Relaxed surfaces of Si (C2/m)

Miller indices refer to the conventional cell with roughly a = 13.2 Å, b = 7.6 Å, c = 29.3 Å, beta = 90.0°. A slab's termination, or an adsorbate's site, needn't be the most stable one. Unless it was free, the lattice is the bulk crystal's, which may come from another functional.

A (403) slab (Si296), relaxed in r2SCAN with the first 117 atoms held:
296
Lattice="7.6488 0 0 -3.8244 62.4022 0 0 0 25.3347" pbc="T T F"
Si 3.824 3.372 10.292
Si -1.973 34.57 10.291
Si 1.973 34.57 10.291
Si 3.824 38.231 10.306
Si 1.721 6.517 10.359
Si 5.928 6.517 10.359
Si 2.103 10.061 10.71
Si 5.545 10.061 10.71
Si 0 13.205 10.777
Si 1.865 16.691 10.84
Si 5.783 16.691 10.84
Si 3.824 40.749 10.763
Si 0 41.285 10.819
Si -1.973 44.409 10.779
Si 1.973 44.409 10.779
Si 0 47.741 10.822
Si 0 4.997 10.92
Si 3.824 13.695 10.905
Si 3.824 19.963 10.865
Si 0 20.072 10.909
Si 1.926 23.345 10.918
Si 5.723 23.345 10.918
Si 0 26.649 10.933
Si 3.824 47.89 10.892
Si -1.897 51.164 10.88
Si 1.897 51.164 10.88
Si 0 54.545 10.935
Si 3.824 54.479 10.903
Si 3.824 26.72 10.969
Si 1.889 30.04 10.993
Si 5.76 30.04 10.993
Si 3.824 33.294 10.971
Si -1.93 57.849 10.955
Si 1.93 57.849 10.955
Si 0 61.096 10.958
Si 3.824 61.243 11.008
Si 1.995 2.088 11.05
Si 5.654 2.088 11.05
Si 3.824 5.636 11.093
Si 0 33.5 11.052
Si -2.048 36.838 11.096
Si 2.048 36.838 11.096
Si 0 7.353 11.935
Si 0 39.3 12.248
Si 2.048 9.815 13.087
Si 5.601 9.815 13.087
Si 0 13.153 13.131
Si 3.824 41.018 13.09
Si -1.995 44.565 13.133
Si 1.995 44.565 13.133
Si 3.824 13.359 13.212
Si 1.889 16.613 13.19
Si 5.76 16.613 13.19
Si 3.824 19.934 13.214
Si 0 20.004 13.25
Si 0 47.813 13.175
Si 3.824 47.96 13.225
Si -1.895 51.207 13.228
Si 1.895 51.207 13.228
Si 3.824 54.511 13.248
Si 1.926 23.309 13.265
Si 5.723 23.309 13.265
Si 0 26.582 13.273
Si 3.824 26.691 13.318
Si 1.865 29.963 13.343
Si 5.783 29.963 13.343
Si 3.824 32.958 13.278
Si 0 41.656 13.263
Si 0 54.576 13.28
Si -1.928 57.891 13.303
Si 1.928 57.891 13.303
Si 0 61.166 13.291
Si 1.973 2.244 13.404
Si 5.676 2.244 13.404
Si 0 5.368 13.364
Si 3.824 5.905 13.42
Si 0 33.449 13.405
Si 3.824 61.314 13.36
Si -2.103 36.593 13.473
Si 2.103 36.593 13.473
Si -1.721 40.137 13.824
Si 1.721 40.137 13.824
Si 3.824 8.423 13.877
Si 0 8.959 13.932
Si 1.973 12.083 13.892
Si 5.676 12.083 13.892
Si 0 15.415 13.936
Si 3.824 43.281 13.891
Si 3.824 15.564 14.005
Si 1.897 18.838 13.994
Si 5.752 18.838 13.994
Si 0 22.219 14.049
Si 3.824 22.153 14.016
Si 3.824 35.074 14.033
Si 0 43.771 14.019
Si -1.959 46.767 13.954
Si 1.959 46.767 13.954
Si 0 50.039 13.978
Si 3.824 50.148 14.023
Si -1.898 53.421 14.031
Si 1.898 53.421 14.031
Si 3.824 56.726 14.047
Si 3.824 0.968 14.084
Si 1.93 25.523 14.068
Si 5.719 25.523 14.068
Si 0 28.77 14.071
Si 3.824 28.917 14.122
Si 0 56.796 14.082
Si -1.936 60.116 14.107
Si 1.936 60.116 14.107
Si 0 1.174 14.166
Si 2.048 4.512 14.209
Si 5.601 4.512 14.209
Si -1.83 32.165 14.164
Si 1.83 32.165 14.164
Si 0 35.712 14.206
Si 3.824 37.429 15.049
Si -0.024 15.461 6.542
Si -0.027 22.271 6.609
Si 0.004 38.385 6.613
Si 0.012 43.144 6.574
Si 5.73 18.888 6.724
Si -0.001 29.206 6.697
Si -1.862 46.627 6.713
Si 0.008 50.072 6.666
Si 3.834 56.904 6.666
Si 3.826 1.429 6.763
Si -0.004 8.305 6.844
Si -1.896 53.49 6.775
Si 3.825 36.121 6.86
Si 1.861 11.976 7.237
Si 5.759 11.965 7.321
Si 3.82 29.161 7.327
Si 3.799 15.406 7.421
Si 1.864 25.758 7.429
Si 3.833 43.136 7.385
Si 1.893 46.574 7.433
Si 1.96 60.392 7.436
Si 1.841 18.83 7.475
Si 3.846 22.219 7.487
Si 5.773 25.758 7.464
Si -1.86 32.705 7.541
Si 1.858 32.705 7.544
Si -1.82 39.601 7.544
Si 1.829 39.604 7.544
Si 3.871 49.997 7.496
Si 1.866 53.447 7.519
Si -0.044 56.84 7.532
Si -1.967 60.393 7.508
Si 0.002 3.767 7.618
Si 1.949 4.95 7.608
Si 5.7 4.95 7.629
Si -0.006 10.632 7.575
Si -0.13 17.627 7.622
Si -1.792 42.018 7.625
Si 1.806 42.023 7.644
Si -0.071 45.344 7.588
Si 3.938 45.501 7.65
Si -1.773 48.835 7.63
Si 3.801 10.818 7.721
Si 1.75 14.322 7.653
Si 5.853 14.323 7.658
Si 3.898 17.75 7.695
Si 5.856 21.074 7.688
Si 1.771 21.176 7.724
Si -0.005 24.411 7.722
Si 1.806 48.93 7.719
Si -0.108 52.239 7.702
Si 3.918 52.349 7.723
Si -2.052 55.684 7.728
Si 3.816 24.557 7.806
Si 1.796 28.08 7.789
Si 5.847 28.083 7.787
Si 3.823 31.474 7.78
Si 2.029 55.787 7.758
Si 3.816 59.035 7.819
Si 0.001 59.178 7.779
Si 2.045 0.3 7.876
Si 5.599 0.29 7.88
Si -0.006 1.464 7.932
Si 3.824 3.573 7.929
Si 3.818 8.406 7.861
Si -0.001 31.332 7.874
Si -2.002 35.025 7.932
Si 2.003 35.025 7.932
Si 0.001 36.337 7.921
Si 1.754 7.254 8.044
Si 5.886 7.259 8.04
Si 3.827 38.276 7.962
Si 0.005 39.472 9.09
Si -0.002 10.953 9.931
Si 0 2.756 10.035
Si 1.837 14.495 10.029
Si 5.812 14.495 10.033
Si 0.016 17.882 10.027
Si -2.039 42.151 10.007
Si 2.037 42.15 10.02
Si 0.014 45.485 9.986
Si 3.814 45.649 10.046
Si -1.908 48.943 10.037
Si 3.828 11.502 10.081
Si 3.822 17.74 10.081
Si 1.933 21.134 10.114
Si 5.708 21.139 10.077
Si -0.001 24.454 10.118
Si 1.892 48.936 10.101
Si 0.008 52.33 10.094
Si 3.822 52.263 10.117
Si -1.918 55.641 10.113
Si 1.924 55.631 10.146
Si 3.827 8.474 10.184
Si 3.825 24.504 10.195
Si 1.894 27.818 10.166
Si 5.755 27.817 10.165
Si 3.824 31.102 10.162
Si 0 37.467 10.198
Si -0.002 58.907 10.172
Si 3.825 59.03 10.206
Si -1.854 62.279 10.225
Si 1.852 62.282 10.228
Si 0 31.263 10.255
Si -0.003 7.069 15.153
Si -1.746 39.372 16.12
Si 1.747 39.371 16.12
Si 3.822 8.327 16.224
Si 3.825 42.955 16.226
Si -0.003 44.823 16.207
Si 0 10.196 16.258
Si 1.989 11.527 16.277
Si 5.659 11.526 16.28
Si -0.001 15.203 16.292
Si 3.824 15.168 16.348
Si 3.824 35.425 16.285
Si -1.99 46.167 16.304
Si 1.985 46.165 16.304
Si -0.002 49.853 16.349
Si 1.883 18.406 16.404
Si 5.763 18.409 16.4
Si 3.823 22.013 16.387
Si -0.001 22.086 16.421
Si 3.823 49.804 16.381
Si -1.897 53.075 16.425
Si 1.89 53.072 16.426
Si 3.817 56.626 16.437
Si 3.942 0.912 16.47
Si 1.889 13.847 16.525
Si 5.758 13.846 16.526
Si 1.853 25.254 16.46
Si 5.794 25.252 16.462
Si 3.825 28.794 16.511
Si 0.001 28.936 16.478
Si -1.784 32.209 16.546
Si 1.785 32.208 16.547
Si -0.005 56.787 16.471
Si -1.815 60.026 16.499
Si 1.787 60.155 16.504
Si 7.53 1.233 16.57
Si 1.819 4.573 16.552
Si 5.822 4.572 16.554
Si 1.889 20.724 16.582
Si 5.758 20.726 16.591
Si 0 35.818 16.626
Si -1.819 41.682 16.575
Si 1.816 41.683 16.563
Si -1.886 48.488 16.57
Si 1.882 48.488 16.56
Si 1.819 7.014 16.678
Si 5.826 7.012 16.68
Si 1.861 27.571 16.728
Si 5.789 27.57 16.722
Si -1.867 55.4 16.691
Si 1.855 55.398 16.667
Si 3.772 58.965 16.714
Si -1.991 62.369 16.748
Si 3.825 31.116 16.808
Si 3.825 38.615 17.07
Si 3.812 3.204 17.163
Si 3.823 24.232 17.248
Si 3.823 10.462 17.337
Si 3.823 17.392 17.285
Si -1.955 34.485 17.342
Si 1.955 34.484 17.342
Si 0 38.214 17.263
Si 3.822 52.036 17.331
Si -0.003 17.36 17.387
Si 0.001 42.793 17.441
Si 3.821 45.089 17.353
Si -0.003 52.032 17.41
Si 0.001 24.226 17.541
Si -0.004 3.436 17.632
Si 0 31.054 17.631
Si 0.02 58.945 17.582
Si 1.962 62.322 17.565
Si -0.002 8.23 17.67
Si 3.833 5.118 18.286
Si 3.824 35.375 18.671

A (221) slab (Si296), relaxed in r2SCAN with the first 107 atoms held:
296
Lattice="7.6461 0 0 -2.6638 59.1406 0 0 0 26.8736" pbc="T T F"
Si 1.926 1.214 11.194
Si 5.722 1.22 11.19
Si 4.578 13.653 11.196
Si 2.482 22.043 11.207
Si 6.328 22.035 11.22
Si 4.408 30.786 11.22
Si 0.586 30.861 11.208
Si 1.173 51.609 11.247
Si 4.998 51.759 11.237
Si -0.823 45.11 11.416
Si 2.486 24.39 11.505
Si 6.329 24.384 11.511
Si 3.066 45.097 11.534
Si 1.169 53.957 11.532
Si 4.993 54.071 11.528
Si 0.645 15.51 11.649
Si 4.445 16.185 11.589
Si -0.774 47.491 11.77
Si 3.08 47.481 11.822
Si 0.619 17.907 11.876
Si 4.452 18.414 11.862
Si 4.374 37.965 12.04
Si 1.914 8.392 12.093
Si 5.768 8.382 12.145
Si 0.542 37.459 12.054
Si 0.549 39.688 12.327
Si 4.349 40.363 12.267
Si 0.001 1.802 12.388
Si 3.824 1.916 12.384
Si 1.928 10.776 12.382
Si -1.335 31.489 12.405
Si 2.508 31.483 12.41
Si 5.816 10.763 12.5
Si -0.005 4.113 12.678
Si 3.82 4.264 12.669
Si 4.407 25.012 12.708
Si 0.585 25.087 12.696
Si -1.335 33.838 12.696
Si 2.512 33.829 12.709
Si 0.415 42.22 12.72
Si -0.729 54.653 12.726
Si 3.067 54.659 12.722
Si 4.99 48.299 12.941
Si 0.584 27.423 12.991
Si 4.407 27.354 12.999
Si 1.148 48.089 13.022
Si -0.734 56.991 13.015
Si 3.068 56.996 13.012
Si 2.474 18.738 13.053
Si 6.405 18.711 13.083
Si 2.477 21.062 13.34
Si 1.158 50.472 13.313
Si 4.987 50.626 13.274
Si 4.402 14.707 13.433
Si 6.366 21.045 13.354
Si 2.313 40.798 13.441
Si 0.112 11.682 13.551
Si -1.333 40.725 13.551
Si 0.48 14.212 13.651
Si -0.739 44.31 13.651
Si 1.872 4.849 13.848
Si 3.836 11.187 13.769
Si 3.261 44.237 13.761
Si 5.761 4.832 13.862
Si 0.587 34.409 13.928
Si 4.417 34.563 13.889
Si 1.834 7.183 14.119
Si 5.764 7.157 14.149
Si 2.506 28.039 14.19
Si 6.308 28.044 14.187
Si 4.426 36.946 14.18
Si 4.99 57.611 14.211
Si 1.167 57.681 14.203
Si 0.584 36.736 14.261
Si 0.007 0.807 14.506
Si 3.831 0.882 14.495
Si 4.418 21.63 14.533
Si 0.597 21.781 14.524
Si -1.343 30.381 14.476
Si 2.507 30.375 14.48
Si 5.159 42.815 14.483
Si -0.737 51.197 14.506
Si 3.063 51.205 14.493
Si 2.422 15.131 14.703
Si 6.311 15.118 14.821
Si 4.414 23.979 14.819
Si 0.591 24.092 14.814
Si -0.736 53.546 14.797
Si 3.067 53.552 14.792
Si 1.226 44.672 14.936
Si 5.026 45.346 14.875
Si 2.471 17.512 15.057
Si 6.324 17.502 15.109
Si 5.033 47.576 15.148
Si 1.2 47.069 15.162
Si 3.787 7.48 15.34
Si -0.027 7.987 15.327
Si -1.298 37.544 15.432
Si 2.495 37.554 15.38
Si 3.794 9.71 15.613
Si -0.053 10.384 15.553
Si 1.909 1.51 15.691
Si 5.753 1.504 15.697
Si 0.582 30.964 15.674
Si 4.405 31.077 15.67
Si 2.509 39.938 15.668
Si -1.249 39.925 15.786
Si 2.078 42.166 7.127
Si 4.831 12.569 7.177
Si 5.086 5.613 7.263
Si 1.999 8.083 7.301
Si -1.048 44.518 7.254
Si -0.482 12.42 7.43
Si 1.306 35.512 7.373
Si 4.464 37.884 7.507
Si 1.815 28.826 7.581
Si 4.341 58.469 7.596
Si 3.883 1.755 7.679
Si -1.298 31.296 7.681
Si -0.17 42.459 7.736
Si 2.842 6.041 7.833
Si 4.541 14.685 7.921
Si 3.747 22.484 7.931
Si 5.615 7.687 8.006
Si 0.34 14.53 7.989
Si 0.624 24.861 8.004
Si 3.584 35.804 7.95
Si 2.487 44.279 8.032
Si -1.403 52.015 7.973
Si 3.135 54.465 7.986
Si 6.386 18.517 8.118
Si 0.721 45.724 8.148
Si 2.446 15.633 8.224
Si -0.445 29.242 8.158
Si 0.801 37.585 8.155
Si 2.066 58.841 8.173
Si 6.29 16.146 8.267
Si 1.017 48.022 8.299
Si 7.565 1.389 8.386
Si 2.365 30.885 8.358
Si 4.662 45.197 8.427
Si 1.464 22.805 8.506
Si 3.967 52.413 8.504
Si 0.095 8.4 8.648
Si 3.755 8.896 8.677
Si 4.304 24.544 8.685
Si -0.829 54.087 8.683
Si -1.261 38.432 8.819
Si 2.692 38.686 8.839
Si 0.05 10.707 8.999
Si 3.956 11.258 8.96
Si 4.443 31.718 9.026
Si 4.863 47.503 9.02
Si 2.006 2.217 9.052
Si 5.642 2.423 9.107
Si 2.541 17.844 9.053
Si 0.484 32.004 9.063
Si -1.143 40.854 9.147
Si 2.619 41.057 9.164
Si 4.401 34.082 9.304
Si 0.633 34.336 9.333
Si 1.915 4.583 9.381
Si 5.698 4.751 9.399
Si 6.392 25.355 9.355
Si 2.384 25.571 9.406
Si 1.256 54.906 9.355
Si 4.907 55.162 9.38
Si 4.547 19.015 9.578
Si 0.52 18.849 9.677
Si 6.303 27.722 9.669
Si 2.438 27.894 9.683
Si 2.906 48.531 9.661
Si -0.794 48.582 9.675
Si 1.165 57.273 9.652
Si 4.96 57.476 9.665
Si 4.373 21.381 9.938
Si 0.001 13.199 10.008
Si 0.59 21.246 10.007
Si 3.083 50.902 10.033
Si -0.8 50.959 10.018
Si 1.895 11.686 10.163
Si 5.856 11.577 10.327
Si 4.609 41.693 10.281
Si 1.167 44.289 10.277
Si 6.254 15.232 10.439
Si 0.728 41.75 10.406
Si 2.678 15.11 10.514
Si -1.364 34.854 10.497
Si 4.901 44.122 10.503
Si 0.009 5.3 10.594
Si 3.818 5.414 10.622
Si 2.546 34.853 10.582
Si -1.418 37.189 10.827
Si 2.507 37.226 10.799
Si 0.02 7.657 10.907
Si 3.848 7.815 10.861
Si 4.4 28.448 10.872
Si 0.556 28.504 10.924
Si -0.727 58.024 10.856
Si 3.058 58.018 10.913
Si 3.663 12.221 15.847
Si 5.721 3.911 16.032
Si 6.302 24.684 16.013
Si 0.566 33.333 15.989
Si 4.396 33.453 16.025
Si 4.988 54.138 16.04
Si 1.157 54.217 16.017
Si 1.879 3.895 16.055
Si 2.515 24.631 16.054
Si 4.415 18.087 16.344
Si 0.582 18.215 16.293
Si 2.529 26.995 16.294
Si 6.312 27.015 16.349
Si 5.013 56.512 16.281
Si 1.169 56.569 16.334
Si 3.085 47.748 16.435
Si -0.658 47.8 16.393
Si 4.449 20.483 16.563
Si 0.558 20.576 16.608
Si 5.007 43.856 16.553
Si 3.037 50.144 16.62
Si 1.943 10.516 16.729
Si 5.888 11.721 16.742
Si -0.697 50.145 16.706
Si 0.674 40.847 16.814
Si 2.669 14.181 16.912
Si 6.319 14.105 16.984
Si 4.455 40.56 17.001
Si 1.046 43.267 16.951
Si 0.003 4.781 17.244
Si -1.297 34.063 17.212
Si 2.452 34.209 17.192
Si 3.801 4.555 17.292
Si 0.63 27.568 17.534
Si 4.422 27.778 17.548
Si -1.45 36.406 17.532
Si 2.496 36.598 17.537
Si 3.13 57.139 17.518
Si -0.735 57.305 17.534
Si 3.852 6.922 17.609
Si -0.1 7.228 17.553
Si 5.846 0.321 17.794
Si 1.846 0.534 17.839
Si 2.52 21.135 17.776
Si 6.29 21.249 17.842
Si 0.677 29.885 17.823
Si 4.324 30.143 17.848
Si 4.826 9.942 17.87
Si 4.953 50.662 17.868
Si 1.186 50.909 17.906
Si 3.176 43.822 17.994
Si 1.972 8.316 18.127
Si 6.289 23.632 18.121
Si -0.893 44.06 18.08
Si 1.289 12.609 18.226
Si 0.595 14.883 18.164
Si 2.66 23.438 18.159
Si 5.098 52.988 18.173
Si 1.133 53.273 18.2
Si 4.45 14.581 18.379
Si 0.448 37.4 18.443
Si 2.961 46.209 18.424
Si -0.777 46.493 18.394
Si 3.928 1.357 18.506
Si 4.335 16.919 18.486
Si 0.67 17.271 18.473
Si -1.234 30.964 18.518
Si 6.768 3.161 18.67
Si 1.599 32.653 18.693
Si 4.951 39.07 18.739
Si -0.148 39.622 18.695
Si 5.082 42.33 18.708
Si 5.633 7.923 18.785
Si 0.715 24.473 18.809
Si 3.212 54.114 18.852
Si 2.685 10.446 18.982
Si 3.551 26.197 19.021
Si 4.378 36.827 18.985
Si 4.822 47.401 19.024
Si -1.621 55.772 19.04
Si -0.039 1.096 19.143
Si 6.217 18.09 19.111
Si 2.444 30.602 19.214
Si 2.018 49.181 19.248
Si 4.49 3.416 19.253
Si 3.402 19.661 19.332
Si -0.67 33.03 19.26
Si 4.442 24.157 19.512
Si -0.769 53.722 19.543
Si 1.273 26.535 19.575
Si 3.763 56.179 19.603
Si 1.151 47.097 19.651
Si 4.295 49.465 19.811
Si 2.548 17.625 19.891
Si 5.647 20.151 19.855
Si -1.722 40.594 20.209

A (221) slab (Si296), relaxed in r2SCAN with the first 107 atoms held:
296
Lattice="7.6461 0 0 -2.6638 59.1406 0 0 0 26.8736" pbc="T T F"
Si 1.926 1.214 11.194
Si 5.722 1.22 11.19
Si 4.578 13.653 11.196
Si 2.482 22.043 11.207
Si 6.328 22.035 11.22
Si 4.408 30.786 11.22
Si 0.586 30.861 11.208
Si 1.173 51.609 11.247
Si 4.998 51.759 11.237
Si -0.823 45.11 11.416
Si 2.486 24.39 11.505
Si 6.329 24.384 11.511
Si 3.066 45.097 11.534
Si 1.169 53.957 11.532
Si 4.993 54.071 11.528
Si 0.645 15.51 11.649
Si 4.445 16.185 11.589
Si -0.774 47.491 11.77
Si 3.08 47.481 11.822
Si 0.619 17.907 11.876
Si 4.452 18.414 11.862
Si 4.374 37.965 12.04
Si 1.914 8.392 12.093
Si 5.768 8.382 12.145
Si 0.542 37.459 12.054
Si 0.549 39.688 12.327
Si 4.349 40.363 12.267
Si 0.001 1.802 12.388
Si 3.824 1.916 12.384
Si 1.928 10.776 12.382
Si -1.335 31.489 12.405
Si 2.508 31.483 12.41
Si 5.816 10.763 12.5
Si -0.005 4.113 12.678
Si 3.82 4.264 12.669
Si 4.407 25.012 12.708
Si 0.585 25.087 12.696
Si -1.335 33.838 12.696
Si 2.512 33.829 12.709
Si 0.415 42.22 12.72
Si -0.729 54.653 12.726
Si 3.067 54.659 12.722
Si 4.99 48.299 12.941
Si 0.584 27.423 12.991
Si 4.407 27.354 12.999
Si 1.148 48.089 13.022
Si -0.734 56.991 13.015
Si 3.068 56.996 13.012
Si 2.474 18.738 13.053
Si 6.405 18.711 13.083
Si 2.477 21.062 13.34
Si 1.158 50.472 13.313
Si 4.987 50.626 13.274
Si 4.402 14.707 13.433
Si 6.366 21.045 13.354
Si 2.313 40.798 13.441
Si 0.112 11.682 13.551
Si -1.333 40.725 13.551
Si 0.48 14.212 13.651
Si -0.739 44.31 13.651
Si 1.872 4.849 13.848
Si 3.836 11.187 13.769
Si 3.261 44.237 13.761
Si 5.761 4.832 13.862
Si 0.587 34.409 13.928
Si 4.417 34.563 13.889
Si 1.834 7.183 14.119
Si 5.764 7.157 14.149
Si 2.506 28.039 14.19
Si 6.308 28.044 14.187
Si 4.426 36.946 14.18
Si 4.99 57.611 14.211
Si 1.167 57.681 14.203
Si 0.584 36.736 14.261
Si 0.007 0.807 14.506
Si 3.831 0.882 14.495
Si 4.418 21.63 14.533
Si 0.597 21.781 14.524
Si -1.343 30.381 14.476
Si 2.507 30.375 14.48
Si 5.159 42.815 14.483
Si -0.737 51.197 14.506
Si 3.063 51.205 14.493
Si 2.422 15.131 14.703
Si 6.311 15.118 14.821
Si 4.414 23.979 14.819
Si 0.591 24.092 14.814
Si -0.736 53.546 14.797
Si 3.067 53.552 14.792
Si 1.226 44.672 14.936
Si 5.026 45.346 14.875
Si 2.471 17.512 15.057
Si 6.324 17.502 15.109
Si 5.033 47.576 15.148
Si 1.2 47.069 15.162
Si 3.787 7.48 15.34
Si -0.027 7.987 15.327
Si -1.298 37.544 15.432
Si 2.495 37.554 15.38
Si 3.794 9.71 15.613
Si -0.053 10.384 15.553
Si 1.909 1.51 15.691
Si 5.753 1.504 15.697
Si 0.582 30.964 15.674
Si 4.405 31.077 15.67
Si 2.509 39.938 15.668
Si -1.249 39.925 15.786
Si 2.087 42.161 7.125
Si 5.085 5.579 7.243
Si 4.879 12.546 7.193
Si 2.006 8.07 7.293
Si -0.411 12.349 7.325
Si -1.039 44.513 7.262
Si 1.304 35.511 7.369
Si 4.464 37.88 7.513
Si 1.818 28.824 7.578
Si 4.34 58.471 7.597
Si 3.882 1.757 7.678
Si -1.296 31.292 7.685
Si -0.161 42.456 7.734
Si 2.844 6.026 7.822
Si 4.525 14.664 7.877
Si 3.745 22.478 7.937
Si 3.581 35.801 7.949
Si 5.624 7.65 7.991
Si 0.332 14.49 7.956
Si 0.624 24.852 8.01
Si 2.496 44.276 8.029
Si -1.405 52.016 7.977
Si 3.136 54.464 7.985
Si 6.386 18.484 8.122
Si 0.734 45.725 8.144
Si 2.427 15.612 8.184
Si -0.441 29.24 8.158
Si 0.801 37.583 8.16
Si 2.065 58.842 8.174
Si 6.283 16.111 8.279
Si 1.029 48.02 8.312
Si 7.564 1.392 8.382
Si 2.367 30.885 8.357
Si 4.669 45.201 8.422
Si 1.463 22.796 8.511
Si 3.966 52.411 8.508
Si 0.097 8.376 8.639
Si 3.771 8.869 8.666
Si 4.305 24.538 8.69
Si -0.829 54.089 8.68
Si -1.261 38.435 8.821
Si 2.693 38.687 8.84
Si 3.963 11.228 8.945
Si 0.05 10.685 8.985
Si 4.443 31.718 9.026
Si 4.872 47.513 8.975
Si 2.006 2.216 9.052
Si 5.64 2.421 9.108
Si 2.538 17.798 9.073
Si 0.486 32.005 9.062
Si -1.141 40.857 9.148
Si 2.621 41.057 9.165
Si 4.401 34.081 9.304
Si 0.633 34.338 9.331
Si 1.914 4.581 9.383
Si 5.695 4.751 9.396
Si 6.393 25.355 9.356
Si 2.384 25.571 9.405
Si 1.258 54.905 9.355
Si 4.907 55.16 9.38
Si 4.545 18.995 9.575
Si 0.516 18.831 9.679
Si 6.304 27.721 9.669
Si 2.438 27.894 9.681
Si 2.92 48.523 9.666
Si -0.792 48.577 9.672
Si 1.165 57.272 9.652
Si 4.96 57.475 9.665
Si 0.029 13.142 9.928
Si 4.372 21.367 9.939
Si 0.589 21.234 10.008
Si 3.083 50.897 10.034
Si -0.799 50.953 10.018
Si 1.906 11.642 10.15
Si 5.859 11.57 10.321
Si 4.611 41.696 10.283
Si 1.167 44.29 10.273
Si 0.729 41.739 10.413
Si 2.67 15.157 10.49
Si 6.254 15.22 10.46
Si -1.363 34.854 10.496
Si 4.901 44.125 10.501
Si 0.007 5.298 10.594
Si 3.816 5.412 10.623
Si 2.547 34.851 10.582
Si -1.418 37.188 10.827
Si 2.507 37.224 10.799
Si 0.021 7.655 10.905
Si 3.847 7.812 10.859
Si 4.4 28.448 10.872
Si 0.557 28.504 10.923
Si -0.727 58.024 10.857
Si 3.057 58.018 10.913
Si 3.618 12.178 15.847
Si 5.722 3.9 16.026
Si 6.302 24.681 16.017
Si 0.567 33.332 15.988
Si 4.397 33.453 16.025
Si 4.988 54.138 16.041
Si 1.157 54.217 16.018
Si 1.878 3.888 16.051
Si 2.516 24.63 16.054
Si 4.411 18.092 16.325
Si 0.587 18.202 16.304
Si 2.529 26.994 16.296
Si 6.311 27.014 16.35
Si 5.015 56.512 16.281
Si 1.17 56.569 16.334
Si 3.085 47.748 16.436
Si -0.658 47.8 16.395
Si 4.46 20.483 16.57
Si 0.571 20.569 16.613
Si 5.007 43.859 16.552
Si 3.038 50.144 16.621
Si 5.816 11.62 16.724
Si 2.655 14.132 16.744
Si -0.697 50.145 16.707
Si 1.94 10.486 16.779
Si 0.676 40.849 16.815
Si 6.371 13.945 17.05
Si 4.454 40.559 17.004
Si 1.045 43.27 16.953
Si 0 4.766 17.239
Si -1.296 34.064 17.211
Si 2.452 34.208 17.191
Si 3.804 4.523 17.289
Si 0.629 27.57 17.535
Si 4.422 27.779 17.548
Si -1.445 36.407 17.531
Si 2.496 36.596 17.538
Si 3.132 57.137 17.519
Si -0.734 57.304 17.534
Si 3.863 6.883 17.6
Si -0.096 7.202 17.553
Si 5.846 0.319 17.793
Si 1.847 0.533 17.841
Si 2.532 21.137 17.786
Si 6.31 21.248 17.842
Si 0.676 29.887 17.823
Si 4.32 30.144 17.849
Si 4.794 9.875 17.901
Si 4.954 50.662 17.871
Si 1.186 50.909 17.908
Si 3.175 43.827 17.995
Si 1.982 8.252 18.134
Si 0.764 14.721 18.127
Si 6.286 23.63 18.13
Si -0.894 44.064 18.084
Si 4.396 14.68 18.218
Si 2.662 23.443 18.161
Si 5.097 52.988 18.174
Si 1.133 53.272 18.201
Si 0.749 17.147 18.436
Si 2.964 46.215 18.426
Si -0.773 46.498 18.399
Si 3.929 1.357 18.508
Si 4.345 16.991 18.482
Si -1.236 30.961 18.524
Si 0.452 37.388 18.46
Si 6.764 3.156 18.676
Si 1.598 32.653 18.691
Si 4.95 39.062 18.735
Si -0.143 39.616 18.692
Si 5.081 42.341 18.707
Si 5.636 7.868 18.811
Si 0.713 24.467 18.819
Si 3.211 54.116 18.853
Si 2.682 10.464 18.981
Si 2.529 13.296 18.99
Si 3.555 26.197 19.02
Si 4.381 36.82 18.983
Si 4.825 47.404 19.031
Si -1.623 55.775 19.042
Si -0.039 1.093 19.144
Si 6.313 18.011 19.099
Si 2.442 30.6 19.217
Si 4.488 3.415 19.269
Si 3.415 19.648 19.331
Si -0.671 33.029 19.259
Si 2.02 49.181 19.251
Si 4.44 24.155 19.523
Si -0.77 53.725 19.54
Si 1.276 26.532 19.572
Si 3.762 56.182 19.606
Si 1.154 47.099 19.658
Si 5.691 20.075 19.815
Si 4.297 49.469 19.817
Si 2.565 17.611 19.909
Si -1.718 40.592 20.191
